Relaxed structures from a DFT study of F in place of O at the head-to-tail 90° domain wall on (101) in tetragonal PbTiO3

They can include metastable forms and reference structures, such as a clean host or a free molecule. Learned potentials proposed many of the starting structures, and made any amorphous part.

The defect with the wall at one place (FO155Pb52Ti52, charge +1), relaxed in r2SCAN+rVV10:
260
Lattice="5.7218 7.7498 0 -5.7218 7.7498 0 2.6089 -0.0001 37.0891" pbc="T T T"
O 1.324 1.938 0.41
O 1.324 5.813 0.41
O 1.324 9.688 0.41
O 1.324 13.563 0.41
O -1.528 5.813 0.468
O 4.194 5.813 0.467
O -1.528 9.688 0.467
O 4.194 9.688 0.467
O -0.076 3.875 1.834
O -0.076 7.75 1.834
O 5.646 7.75 1.834
O -0.076 11.625 1.834
Ti -0.266 1.938 2.085
Ti -0.266 5.813 2.086
Ti -0.266 9.687 2.085
Ti -0.266 13.563 2.085
Pb 2.497 3.875 2.209
Pb -3.225 7.75 2.21
Pb 2.497 7.751 2.209
Pb 2.497 11.626 2.21
O 1.274 1.938 3.266
O -1.585 5.813 3.283
O 1.274 5.813 3.266
O 4.136 5.813 3.282
O -1.586 9.687 3.282
O 1.274 9.688 3.266
O 4.136 9.688 3.283
O 1.274 13.563 3.267
O 2.594 3.875 4.684
O -3.129 7.75 4.684
O 2.594 7.751 4.684
O 2.593 11.626 4.684
Ti -3.384 5.813 4.943
Ti 2.34 5.813 4.94
Ti -3.383 9.688 4.941
Ti 2.338 9.688 4.941
Pb -0.64 3.877 5.046
Pb -0.64 7.749 5.046
Pb 5.083 7.752 5.043
Pb -0.639 11.624 5.043
O 1.034 1.939 6.128
O -1.822 5.813 6.125
O 1.036 5.813 6.129
O 3.903 5.813 6.119
O -1.82 9.687 6.121
O 1.034 9.687 6.128
O 3.902 9.689 6.121
O 1.033 13.563 6.129
O -0.512 3.877 7.548
O -0.512 7.75 7.548
O 5.211 7.752 7.545
O -0.511 11.624 7.545
Ti -0.78 1.939 7.793
Ti -0.78 5.813 7.798
Ti -0.78 9.687 7.793
Ti -0.776 13.563 7.789
Pb 1.962 3.881 7.899
Pb 1.962 7.745 7.899
Pb -3.759 7.752 7.9
Pb 1.963 11.624 7.9
O 0.796 1.938 8.97
O -2.075 5.813 8.996
O 0.795 5.813 8.975
O 3.647 5.813 8.981
O -2.078 9.687 8.986
O 0.796 9.688 8.97
O 3.643 9.689 8.986
O 0.798 13.563 8.97
O 2.098 3.877 10.4
O 2.097 7.749 10.4
O -3.625 7.751 10.404
O 2.097 11.626 10.404
Ti 1.832 1.944 10.637
Ti 1.831 9.683 10.637
Ti 1.831 13.563 10.641
Ti 1.828 5.813 10.653
Pb 4.566 7.746 10.742
Pb -1.156 11.63 10.742
Pb -1.154 3.879 10.755
Pb -1.154 7.748 10.755
O 0.531 1.944 11.834
O -2.323 5.813 11.849
O 0.523 5.813 11.845
O 3.407 5.813 11.82
O -2.32 9.682 11.827
O 0.531 9.683 11.834
O 3.402 9.695 11.827
O 0.526 13.563 11.827
O 4.715 7.758 13.242
O -1.007 11.619 13.242
O -1.028 3.891 13.264
O -1.028 7.736 13.264
Ti -1.286 5.813 13.515
Ti 4.464 5.813 13.496
Pb -4.281 7.802 13.543
Ti -1.28 9.683 13.494
Ti 4.442 9.694 13.494
Pb 1.441 11.575 13.542
Pb 1.468 3.891 13.607
Pb 1.468 7.736 13.607
O 0.303 1.947 14.666
O -2.629 5.813 14.735
O 0.281 5.813 14.682
O 3.149 5.813 14.674
O -2.577 9.698 14.69
O 0.303 9.68 14.666
O 3.144 9.678 14.69
O 0.313 13.563 14.658
O 1.62 3.879 16.093
O -4.107 7.746 16.085
O 1.62 7.747 16.092
O 1.614 11.631 16.085
Ti 1.63 13.563 16.145
Ti 1.389 1.927 16.338
Ti 1.389 9.699 16.338
Ti 1.381 5.813 16.361
Pb 4.098 7.76 16.444
Pb -1.624 11.616 16.444
Pb -1.525 3.806 16.496
Pb -1.526 7.82 16.496
O 0.064 1.949 17.519
O -2.791 5.813 17.505
O 0.063 5.813 17.542
O 2.961 5.813 17.517
O -2.773 9.694 17.509
O 0.064 9.678 17.519
O 2.949 9.682 17.509
F 0.127 13.563 17.457
O -1.476 3.869 18.927
O 4.257 7.735 18.912
O -1.476 7.758 18.927
O -1.465 11.641 18.912
Ti -1.639 5.813 19.221
Ti 4.023 5.813 19.248
Ti -1.652 9.709 19.221
Ti 4.07 9.666 19.221
Pb 1.085 3.86 19.318
Pb 1.085 7.766 19.318
Pb 6.84 7.756 19.325
Pb 1.118 11.619 19.324
O 5.584 5.813 20.3
O -0.142 9.696 20.342
O 5.58 9.68 20.342
O 2.7 1.948 20.397
O -0.155 5.813 20.356
O 2.687 5.813 20.428
O 2.7 9.678 20.397
O 2.705 13.563 20.393
O 1.243 3.874 21.78
O 1.243 7.752 21.78
O 6.978 7.75 21.758
O 1.257 11.625 21.758
Ti 1.438 13.563 22.041
Ti 1.433 1.943 22.052
Ti 1.423 5.813 22.065
Ti 1.434 9.683 22.052
Pb 4.396 3.872 22.196
Pb -1.336 7.752 22.191
Pb 4.397 7.753 22.196
Pb 4.386 11.624 22.191
O 2.763 1.938 23.227
O -0.108 5.813 23.222
O 2.753 5.813 23.24
O 5.621 5.813 23.206
O -0.099 9.696 23.217
O 2.763 9.688 23.227
O 5.623 9.68 23.217
O 2.76 13.563 23.223
O 4.309 3.877 24.634
O 4.309 7.75 24.634
O -1.412 7.752 24.636
O 4.31 11.624 24.636
Ti -1.172 5.813 24.925
Ti 4.55 5.813 24.919
Ti -1.171 9.687 24.923
Ti 4.551 9.689 24.923
Pb 1.805 3.876 25.045
Pb 1.805 7.75 25.045
Pb -3.92 7.751 25.044
Pb 1.802 11.625 25.044
O 2.999 1.939 26.086
O 0.145 5.813 26.091
O 3.001 5.813 26.089
O 5.868 5.813 26.083
O 0.145 9.689 26.089
O 2.999 9.687 26.086
O 5.867 9.687 26.089
O 2.997 13.563 26.085
O 1.695 3.876 27.512
O 1.695 7.751 27.512
O 7.417 7.75 27.508
O 1.695 11.626 27.509
Ti 1.945 1.938 27.786
Ti 1.946 5.813 27.787
Ti 1.945 9.688 27.786
Ti 1.944 13.563 27.785
Pb -0.8 3.876 27.913
Pb -0.801 7.75 27.914
Pb 4.92 7.751 27.912
Pb -0.801 11.625 27.912
O 6.104 5.813 28.949
O 3.256 1.938 28.959
O 0.383 5.813 28.952
O 3.256 5.813 28.961
O 0.383 9.689 28.951
O 3.256 9.688 28.959
O 6.105 9.687 28.951
O 3.255 13.563 28.959
O 4.804 3.876 30.377
O -0.917 7.75 30.377
O 4.804 7.75 30.377
O 4.805 11.625 30.377
Ti -0.667 5.813 30.649
Ti 5.054 5.813 30.648
Ti -0.667 9.688 30.649
Ti 5.055 9.688 30.649
Pb 2.311 3.875 30.769
Pb -3.41 7.75 30.769
Pb 2.311 7.75 30.769
Pb 2.311 11.625 30.769
O 3.491 1.938 31.816
O 0.646 5.813 31.823
O 3.491 5.813 31.817
O 6.367 5.813 31.822
O 0.646 9.688 31.823
O 3.491 9.688 31.816
O 6.367 9.687 31.823
O 3.491 13.563 31.816
O 2.186 3.875 33.241
O 2.186 7.75 33.241
O 7.908 7.75 33.241
O 2.187 11.625 33.241
Ti 2.427 1.938 33.508
Ti 2.427 5.813 33.508
Ti 2.427 9.688 33.508
Ti 2.427 13.563 33.508
Pb -0.309 3.875 33.619
Pb 5.413 7.75 33.619
Pb -0.309 7.75 33.619
Pb -0.309 11.625 33.619
O 3.743 1.938 34.69
O 0.866 5.813 34.673
O 3.743 5.813 34.69
O 6.588 5.813 34.673
O 0.866 9.688 34.673
O 3.743 9.688 34.69
O 6.588 9.688 34.673
O 3.743 13.562 34.69
O 5.265 3.875 36.084
O -0.457 7.75 36.084
O 5.265 7.75 36.084
O 5.265 11.625 36.084
Pb 2.702 3.875 36.443
Ti -0.278 5.813 36.361
Ti 5.444 5.813 36.361
Pb -3.02 7.75 36.443
Pb 2.702 7.75 36.443
Ti -0.278 9.688 36.361
Ti 5.444 9.688 36.361
Pb 2.702 11.625 36.443

The defect with the wall at one place (FO155Pb52Ti52, charge +1), relaxed in r2SCAN+rVV10:
260
Lattice="5.7218 7.7498 0 -5.7218 7.7498 0 2.3966 -0.0001 37.0891" pbc="T T T"
O 1.121 1.938 0.407
O 1.121 5.813 0.407
O 1.121 9.688 0.407
O 1.121 13.563 0.407
O -1.731 5.813 0.465
O 3.991 5.813 0.465
O -1.731 9.688 0.465
O 3.991 9.688 0.465
O -0.278 3.875 1.832
O -0.279 7.75 1.832
O 5.443 7.75 1.832
O -0.279 11.625 1.832
Ti -0.469 1.938 2.085
Ti -0.469 5.813 2.085
Ti -0.469 9.688 2.085
Ti -0.469 13.563 2.085
Pb 2.294 3.875 2.21
Pb -3.428 7.75 2.211
Pb 2.294 7.751 2.21
Pb 2.294 11.626 2.211
O 1.072 1.938 3.265
O -1.788 5.813 3.282
O 1.072 5.813 3.265
O 3.933 5.813 3.28
O -1.788 9.687 3.281
O 1.072 9.688 3.265
O 3.934 9.688 3.281
O 1.071 13.563 3.265
O 2.392 3.875 4.682
O -3.331 7.75 4.683
O 2.392 7.751 4.682
O 2.391 11.626 4.683
Ti -3.585 5.813 4.944
Ti 2.139 5.813 4.941
Ti -3.584 9.688 4.942
Ti 2.138 9.688 4.942
Pb -0.841 3.877 5.048
Pb -0.841 7.749 5.048
Pb 4.882 7.752 5.045
Pb -0.84 11.624 5.045
O 0.833 1.939 6.127
O -2.023 5.813 6.124
O 0.835 5.813 6.128
O 3.701 5.813 6.119
O -2.022 9.687 6.121
O 0.833 9.687 6.127
O 3.7 9.689 6.121
O 0.831 13.563 6.128
O -0.713 3.877 7.547
O -0.713 7.75 7.547
O 5.01 7.752 7.545
O -0.712 11.624 7.545
Ti -0.979 5.813 7.799
Ti 4.747 5.813 7.79
Ti -0.979 9.687 7.794
Ti 4.743 9.689 7.794
Pb 1.763 3.881 7.9
Pb 1.763 7.746 7.9
Pb -3.958 7.752 7.902
Pb 1.764 11.624 7.903
O 0.597 1.938 8.97
O -2.275 5.813 8.996
O 0.596 5.813 8.974
O 3.447 5.813 8.982
O -2.278 9.687 8.987
O 0.597 9.688 8.97
O 3.444 9.689 8.987
O 0.599 13.563 8.971
O 1.9 3.877 10.399
O 1.899 7.749 10.399
O -3.823 7.751 10.404
O 1.899 11.626 10.404
Ti 1.635 1.944 10.638
Ti 1.635 9.683 10.638
Ti 1.634 13.563 10.643
Ti 1.631 5.813 10.653
Pb 4.37 7.747 10.745
Pb -1.352 11.63 10.745
Pb -1.35 3.88 10.759
Pb -1.35 7.747 10.759
O 0.334 1.943 11.833
O 0.326 5.814 11.843
O 3.209 5.813 11.822
O -2.517 9.682 11.828
O 0.334 9.683 11.833
O 3.204 9.694 11.829
O 0.329 13.563 11.828
O -2.521 5.813 11.851
O 4.521 7.757 13.243
O -1.201 11.619 13.243
O -1.224 3.891 13.265
O -1.224 7.736 13.265
Ti -1.483 5.813 13.519
Ti 4.269 5.813 13.497
Pb -4.474 7.803 13.545
Ti -1.475 9.683 13.496
Ti 4.247 9.693 13.496
Pb 1.248 11.573 13.545
Pb 1.273 3.892 13.61
Pb 1.273 7.735 13.61
O 0.11 1.946 14.665
O -2.823 5.813 14.738
O 0.087 5.813 14.681
O 2.956 5.813 14.676
O -2.769 9.7 14.693
O 0.11 9.681 14.665
O 2.952 9.677 14.693
O 0.12 13.563 14.66
O 1.425 3.879 16.092
O -4.3 7.745 16.085
O 1.425 7.747 16.092
O 1.422 11.631 16.085
Ti 1.425 13.562 16.146
Ti 1.187 1.928 16.339
Ti 1.187 9.698 16.339
Ti 1.179 5.813 16.363
Pb -1.729 3.808 16.506
Pb 3.895 3.866 16.456
Pb -1.729 7.818 16.506
Pb 3.896 7.76 16.456
O -0.135 1.947 17.514
O -2.99 5.813 17.511
O -0.137 5.813 17.537
O 2.758 5.813 17.526
O -2.973 9.696 17.516
O -0.135 9.68 17.514
O 2.749 9.681 17.516
F -0.069 13.563 17.455
O 4.043 3.892 18.93
O 4.043 7.734 18.93
O -1.69 7.759 18.94
O 4.032 11.617 18.94
Ti -1.895 5.813 19.231
Ti -1.905 9.708 19.232
Ti 3.817 9.668 19.233
Pb 0.826 3.865 19.334
Ti 3.775 5.813 19.262
Pb 0.826 7.761 19.333
Pb 6.576 7.761 19.338
Pb 0.854 11.614 19.338
O 5.364 5.813 20.327
O 2.475 1.947 20.405
O -0.375 5.813 20.371
O 2.457 5.813 20.439
O -0.362 9.698 20.36
O 2.475 9.678 20.405
O 5.36 9.678 20.36
O 2.48 13.563 20.4
O 0.973 3.874 21.783
O 0.972 7.752 21.783
O 6.711 7.75 21.762
O 0.99 11.625 21.761
Ti 0.995 13.563 22.049
Ti 0.996 1.942 22.062
Ti 0.993 5.813 22.069
Ti 0.995 9.683 22.062
Pb 3.86 3.867 22.201
Pb -1.872 7.745 22.19
Pb 3.861 7.759 22.201
Pb 3.85 11.631 22.19
O 2.412 1.938 23.212
O -0.467 5.813 23.235
O 2.402 5.813 23.225
O 5.26 5.813 23.219
O -0.459 9.697 23.232
O 2.412 9.687 23.212
O 5.263 9.679 23.232
O 2.407 13.563 23.204
O 3.893 3.876 24.625
O -1.827 7.751 24.625
O 3.893 7.75 24.625
O 3.894 11.625 24.625
Ti -1.606 5.813 24.914
Ti 4.112 5.813 24.911
Ti -1.608 9.685 24.914
Ti 4.114 9.691 24.914
Pb 1.359 3.877 25.041
Pb 1.359 7.75 25.041
Pb 7.079 7.75 25.039
Pb 1.357 11.626 25.04
O 2.571 1.938 26.078
O -0.287 5.813 26.085
O 2.573 5.813 26.08
O 5.435 5.813 26.078
O -0.288 9.688 26.084
O 2.571 9.688 26.078
O 5.434 9.689 26.084
O 2.569 13.563 26.075
O 1.266 3.876 27.501
O 1.266 7.75 27.501
O 6.987 7.75 27.498
O 1.265 11.626 27.498
Ti 1.514 1.938 27.779
Ti 1.515 5.813 27.781
Ti 1.514 9.688 27.779
Ti 1.514 13.563 27.778
Pb 4.489 3.875 27.906
Pb -1.233 7.75 27.907
Pb 4.489 7.751 27.906
Pb 4.489 11.626 27.907
O -0.044 5.813 28.945
O 5.677 5.813 28.943
O -0.044 9.688 28.944
O 5.678 9.687 28.944
O 2.826 13.563 28.95
O 2.827 1.937 28.951
O 2.827 5.813 28.953
O 2.827 9.689 28.951
O 4.379 3.875 30.37
O -1.342 7.75 30.371
O 4.379 7.75 30.37
O 4.38 11.625 30.371
Ti -1.091 5.813 30.645
Ti 4.63 5.813 30.644
Ti -1.091 9.688 30.645
Ti 4.631 9.688 30.645
Pb 1.887 3.875 30.766
Pb 7.609 7.75 30.766
Pb 1.887 7.75 30.766
Pb 1.887 11.625 30.766
O 3.068 1.938 31.811
O 0.223 5.813 31.818
O 3.068 5.813 31.811
O 5.944 5.813 31.816
O 0.222 9.688 31.817
O 3.068 9.688 31.811
O 5.944 9.687 31.817
O 3.068 13.563 31.811
O 1.767 3.875 33.237
O 1.767 7.75 33.237
O 7.489 7.75 33.236
O 1.767 11.625 33.236
Ti 2.008 1.938 33.506
Ti 2.008 5.813 33.506
Ti 2.008 9.688 33.506
Ti 2.008 13.563 33.506
Pb 4.993 3.875 33.617
Pb 4.993 7.75 33.617
Pb -0.728 7.75 33.618
Pb 4.994 11.625 33.618
O 3.325 1.938 34.686
O 0.448 5.813 34.67
O 3.325 5.813 34.686
O 6.17 5.813 34.669
O 0.448 9.688 34.67
O 3.325 9.688 34.686
O 6.17 9.688 34.67
O 3.325 13.562 34.686
O 4.849 3.875 36.081
O -0.872 7.75 36.081
O 4.849 7.75 36.081
O 4.849 11.625 36.081
Pb 2.285 3.875 36.443
Ti -0.694 5.813 36.36
Ti 5.028 5.813 36.36
Pb 2.285 7.75 36.443
Pb 8.006 7.75 36.443
Ti -0.694 9.688 36.36
Ti 5.028 9.688 36.36
Pb 2.285 11.625 36.443

The defect with the wall at one place (FO155Pb52Ti52, charge +1), relaxed in r2SCAN+rVV10:
260
Lattice="5.7218 7.7498 0 -5.7218 7.7498 0 2.1353 -0.0001 37.0891" pbc="T T T"
O 1.111 1.938 0.406
O 1.111 5.813 0.406
O 1.111 9.688 0.406
O 1.111 13.563 0.406
O -1.74 5.813 0.465
O 3.982 5.813 0.464
O -1.74 9.688 0.464
O 3.982 9.688 0.464
O -0.288 3.876 1.831
O -0.288 7.75 1.831
O 5.434 7.751 1.831
O -0.288 11.625 1.831
Ti -0.478 1.938 2.082
Ti -0.478 5.813 2.082
Ti -0.478 9.688 2.082
Ti -0.478 13.563 2.082
Pb 2.284 3.875 2.205
Pb -3.438 7.75 2.206
Pb 2.284 7.751 2.205
Pb 2.284 11.626 2.206
O 1.063 1.938 3.263
O -1.797 5.813 3.28
O 1.063 5.813 3.263
O 3.924 5.813 3.279
O -1.797 9.688 3.28
O 1.063 9.688 3.263
O 3.925 9.688 3.28
O 1.063 13.563 3.264
O 2.384 3.875 4.68
O -3.338 7.75 4.681
O 2.384 7.751 4.68
O 2.383 11.626 4.681
Ti -3.593 5.813 4.939
Ti 2.131 5.813 4.937
Ti -3.592 9.688 4.938
Ti 2.129 9.688 4.938
Pb -0.85 3.877 5.042
Pb -0.85 7.749 5.042
Pb 4.873 7.752 5.04
Pb -0.848 11.624 5.04
O 0.826 1.939 6.125
O -2.031 5.813 6.122
O 0.828 5.813 6.126
O 3.694 5.813 6.116
O -2.029 9.687 6.118
O 0.825 9.687 6.125
O 3.693 9.689 6.118
O 0.824 13.563 6.126
O -0.718 3.877 7.544
O -0.718 7.75 7.544
O 5.005 7.752 7.542
O -0.717 11.625 7.542
Ti -0.985 5.813 7.794
Ti 4.741 5.813 7.785
Ti -0.985 9.687 7.789
Ti 4.737 9.689 7.789
Pb 1.757 3.881 7.894
Pb 1.757 7.746 7.894
Pb -3.964 7.752 7.897
Pb 1.758 11.624 7.897
O 0.592 1.938 8.967
O -2.279 5.813 8.993
O 0.592 5.813 8.971
O 3.443 5.813 8.978
O -2.283 9.687 8.983
O 0.592 9.688 8.967
O 3.439 9.689 8.983
O 0.594 13.563 8.968
O 1.898 3.877 10.395
O 1.897 7.749 10.395
O -3.825 7.751 10.4
O 1.897 11.626 10.4
Ti 1.633 1.944 10.632
Ti 1.628 5.813 10.646
Ti 1.633 9.683 10.632
Ti 1.631 13.563 10.637
Pb 4.367 7.747 10.738
Pb -1.355 11.629 10.738
Pb -1.352 3.88 10.752
Pb -1.352 7.747 10.752
O 0.334 1.943 11.83
O -2.521 5.813 11.846
O 0.325 5.813 11.839
O 3.208 5.813 11.817
O -2.518 9.683 11.823
O 0.334 9.684 11.83
O 3.204 9.694 11.823
O 0.328 13.563 11.826
O 4.522 7.757 13.239
O -1.2 11.62 13.238
O -1.224 3.891 13.26
O -1.224 7.736 13.26
Ti -1.484 5.813 13.512
Ti 4.268 5.813 13.488
Pb -4.473 7.806 13.537
Ti -1.475 9.683 13.489
Ti 4.247 9.693 13.489
Pb 1.249 11.57 13.537
Pb 1.273 3.892 13.604
Pb 1.273 7.734 13.604
O 0.11 1.946 14.661
O -2.824 5.813 14.732
O 0.086 5.813 14.676
O 2.957 5.813 14.669
O -2.769 9.7 14.686
O 0.11 9.681 14.661
O 2.953 9.677 14.686
O 0.12 13.563 14.659
O 1.427 3.879 16.087
O -4.297 7.745 16.081
O 1.427 7.747 16.087
O 1.424 11.631 16.081
Ti 1.417 13.563 16.137
Ti 1.183 1.928 16.333
Ti 1.183 9.698 16.333
Ti 1.176 5.813 16.357
Pb 3.895 7.76 16.448
Pb -1.827 11.616 16.448
Pb -1.731 3.811 16.498
Pb -1.732 7.815 16.498
O -0.132 1.945 17.512
O -2.987 5.813 17.503
O -0.134 5.813 17.534
O 2.759 5.813 17.517
O -2.971 9.696 17.506
O -0.132 9.681 17.512
O 2.751 9.68 17.506
F -0.065 13.563 17.456
O -1.694 3.867 18.937
O 4.039 7.733 18.93
O -1.694 7.759 18.937
O -1.683 11.643 18.93
Ti -1.924 5.813 19.216
Ti -1.932 9.707 19.219
Ti 3.79 9.669 19.22
Pb 0.796 3.866 19.344
Ti 3.748 5.813 19.252
Pb 0.796 7.759 19.344
Pb 6.544 7.764 19.349
Pb 0.822 11.612 19.349
O 5.345 5.813 20.347
O 2.461 1.945 20.382
O -0.391 5.813 20.382
O 2.438 5.813 20.419
O -0.379 9.697 20.373
O 2.461 9.681 20.382
O 5.343 9.679 20.373
O 2.466 13.563 20.377
O 0.914 3.872 21.797
O 6.65 7.75 21.776
O 0.914 7.754 21.797
O 0.928 11.626 21.776
Ti 0.754 1.941 22.09
Ti 0.756 5.813 22.09
Ti 0.754 9.685 22.09
Ti 0.752 13.563 22.075
Pb 3.512 3.867 22.196
Pb -2.212 7.744 22.182
Pb 3.512 7.759 22.196
Pb 3.509 11.632 22.182
O 2.259 1.936 23.211
O 2.253 5.813 23.221
O 2.259 9.69 23.211
O 2.255 13.563 23.203
O -0.618 5.813 23.269
O 5.105 5.813 23.255
O -0.615 9.696 23.268
O 5.107 9.68 23.268
O 3.664 3.875 24.637
O -2.055 7.75 24.637
O 3.664 7.751 24.637
O 3.666 11.626 24.637
Ti -1.868 5.813 24.914
Ti 3.848 5.813 24.913
Ti -1.871 9.685 24.916
Ti 3.85 9.691 24.916
Pb 1.086 3.876 25.054
Pb 1.086 7.75 25.054
Pb 6.807 7.748 25.051
Pb 1.085 11.628 25.052
O 2.318 1.938 26.083
O -0.542 5.813 26.094
O 2.32 5.813 26.086
O 5.181 5.813 26.087
O -0.543 9.687 26.094
O 2.318 9.688 26.083
O 5.179 9.689 26.094
O 2.318 13.563 26.081
O 1.006 3.876 27.502
O 1.006 7.75 27.502
O 6.726 7.75 27.5
O 1.004 11.626 27.5
Ti 1.249 1.938 27.782
Ti 1.25 5.813 27.784
Ti 1.249 9.688 27.782
Ti 1.249 13.563 27.781
Pb 4.224 3.875 27.901
Pb -1.497 7.75 27.903
Pb 4.224 7.751 27.901
Pb 4.224 11.625 27.902
O -0.305 5.813 28.949
O 5.415 5.813 28.946
O -0.306 9.688 28.948
O 5.416 9.688 28.948
O 2.563 1.937 28.953
O 2.563 5.813 28.955
O 2.563 9.689 28.953
O 2.563 13.563 28.952
O 4.113 3.875 30.372
O -1.608 7.75 30.373
O 4.113 7.751 30.372
O 4.114 11.625 30.373
Ti -1.356 5.813 30.645
Ti 4.365 5.813 30.643
Ti -1.356 9.688 30.644
Ti 4.365 9.688 30.644
Pb 1.623 3.875 30.765
Pb 1.623 7.751 30.765
Pb 7.344 7.75 30.765
Pb 1.622 11.625 30.765
O 2.801 1.938 31.812
O -0.044 5.813 31.82
O 2.801 5.813 31.812
O 5.677 5.813 31.818
O -0.045 9.688 31.819
O 2.801 9.688 31.812
O 5.677 9.688 31.819
O 2.801 13.563 31.812
O 1.499 3.875 33.238
O 1.499 7.75 33.238
O 7.22 7.75 33.237
O 1.499 11.625 33.237
Ti 1.74 1.938 33.505
Ti 1.74 5.813 33.505
Ti 1.74 9.688 33.505
Ti 1.74 13.563 33.505
Pb 4.726 3.876 33.614
Pb -0.996 7.75 33.615
Pb 4.726 7.75 33.614
Pb 4.726 11.625 33.615
O 3.056 1.938 34.686
O 0.179 5.813 34.67
O 3.056 5.813 34.686
O 5.901 5.813 34.669
O 0.179 9.688 34.67
O 3.056 9.688 34.686
O 5.901 9.688 34.67
O 3.056 13.563 34.686
O 4.579 3.875 36.08
O -1.143 7.75 36.081
O 4.578 7.75 36.08
O 4.579 11.625 36.081
Pb 2.015 3.875 36.439
Ti -0.964 5.813 36.358
Ti 4.757 5.813 36.357
Pb 2.015 7.75 36.439
Pb 7.737 7.75 36.439
Ti -0.964 9.688 36.358
Ti 4.757 9.688 36.358
Pb 2.015 11.625 36.439
